Relaxed structures from a DFT study of a single Cu adatom on Co(0001) with Ga in a quarter of its top layer

They can include metastable forms and reference structures, such as a clean host or a free molecule. Learned potentials proposed many of the starting structures, and made any amorphous part.

A clean slab (Co60Ga4, net moment 107.2 μB), relaxed in r2SCAN+rVV10 with the first 32 atoms held:
64
Lattice="9.8556 0 0 4.9278 8.5352 0 0 0 21.5" pbc="T T F"
Co 0 0 2
Co 2.464 0 2
Co 4.928 0 2
Co 7.392 0 2
Co 1.232 2.134 2
Co 3.696 2.134 2
Co 6.16 2.134 2
Co 8.624 2.134 2
Co 2.464 4.268 2
Co 4.928 4.268 2
Co 7.392 4.268 2
Co 9.856 4.268 2
Co 3.696 6.401 2
Co 6.16 6.401 2
Co 8.624 6.401 2
Co 11.088 6.401 2
Co 2.464 1.423 4.003
Co 4.928 1.423 4.003
Co 7.392 1.423 4.003
Co 9.856 1.423 4.003
Co 3.696 3.556 4.003
Co 6.16 3.556 4.003
Co 8.624 3.556 4.003
Co 11.088 3.556 4.003
Co 4.928 5.69 4.003
Co 7.392 5.69 4.003
Co 9.856 5.69 4.003
Co 12.319 5.69 4.003
Co 6.16 7.824 4.003
Co 8.624 7.824 4.003
Co 11.088 7.824 4.003
Co 13.551 7.824 4.003
Co 0 0 6.005
Co 2.464 0.008 6.025
Co 4.928 0 6.005
Co 7.392 0.008 6.025
Co 1.239 2.13 6.025
Co 3.689 2.13 6.025
Co 6.167 2.13 6.025
Co 8.617 2.13 6.025
Co 2.464 4.268 6.005
Co 4.928 4.276 6.025
Co 7.392 4.268 6.005
Co 9.856 4.276 6.025
Co 3.703 6.397 6.025
Co 6.153 6.397 6.025
Co 8.631 6.397 6.025
Co 11.08 6.397 6.025
Co 4.928 1.431 7.964
Co 9.856 1.431 7.964
Co 3.703 3.552 7.964
Co 6.152 3.552 7.964
Co 8.631 3.552 7.964
Co 11.08 3.552 7.964
Co 7.392 5.699 7.964
Co 12.32 5.699 7.964
Co 6.167 7.82 7.964
Co 8.616 7.82 7.964
Co 11.095 7.82 7.964
Co 13.544 7.82 7.964
Ga 2.464 1.423 8.371
Ga 7.392 1.423 8.371
Ga 4.928 5.69 8.371
Ga 9.856 5.69 8.371

A clean slab (Co60Ga4, net moment 103.5 μB), relaxed in RPBE with the first 32 atoms held:
64
Lattice="10.0624 0 0 5.0312 8.7143 0 0 0 21.9511" pbc="T T F"
Co 0 0 2.042
Co 2.516 0 2.042
Co 5.031 0 2.042
Co 7.547 0 2.042
Co 1.258 2.179 2.042
Co 3.773 2.179 2.042
Co 6.289 2.179 2.042
Co 8.805 2.179 2.042
Co 2.516 4.357 2.042
Co 5.031 4.357 2.042
Co 7.547 4.357 2.042
Co 10.062 4.357 2.042
Co 3.773 6.536 2.042
Co 6.289 6.536 2.042
Co 8.805 6.536 2.042
Co 11.32 6.536 2.042
Co 2.516 1.452 4.087
Co 5.031 1.452 4.087
Co 7.547 1.452 4.087
Co 10.062 1.452 4.087
Co 3.773 3.631 4.087
Co 6.289 3.631 4.087
Co 8.805 3.631 4.087
Co 11.32 3.631 4.087
Co 5.031 5.809 4.087
Co 7.547 5.809 4.087
Co 10.062 5.809 4.087
Co 12.578 5.809 4.087
Co 6.289 7.988 4.087
Co 8.805 7.988 4.087
Co 11.32 7.988 4.087
Co 13.836 7.988 4.087
Co 0 0 6.131
Co 2.516 0.01 6.144
Co 5.031 0 6.131
Co 7.547 0.01 6.144
Co 1.267 2.173 6.144
Co 3.764 2.173 6.144
Co 6.298 2.173 6.144
Co 8.796 2.173 6.144
Co 2.516 4.357 6.131
Co 5.031 4.367 6.144
Co 7.547 4.357 6.131
Co 10.062 4.367 6.144
Co 3.782 6.53 6.144
Co 6.28 6.53 6.144
Co 8.813 6.53 6.144
Co 11.311 6.53 6.144
Co 5.031 1.46 8.117
Co 10.062 1.46 8.117
Co 3.78 3.627 8.117
Co 6.283 3.627 8.117
Co 8.811 3.627 8.117
Co 11.314 3.627 8.117
Co 7.547 5.817 8.117
Co 12.578 5.817 8.117
Co 6.295 7.984 8.117
Co 8.798 7.984 8.117
Co 11.326 7.984 8.117
Co 13.829 7.984 8.117
Ga 2.516 1.452 8.537
Ga 7.547 1.452 8.537
Ga 5.031 5.809 8.537
Ga 10.062 5.809 8.537
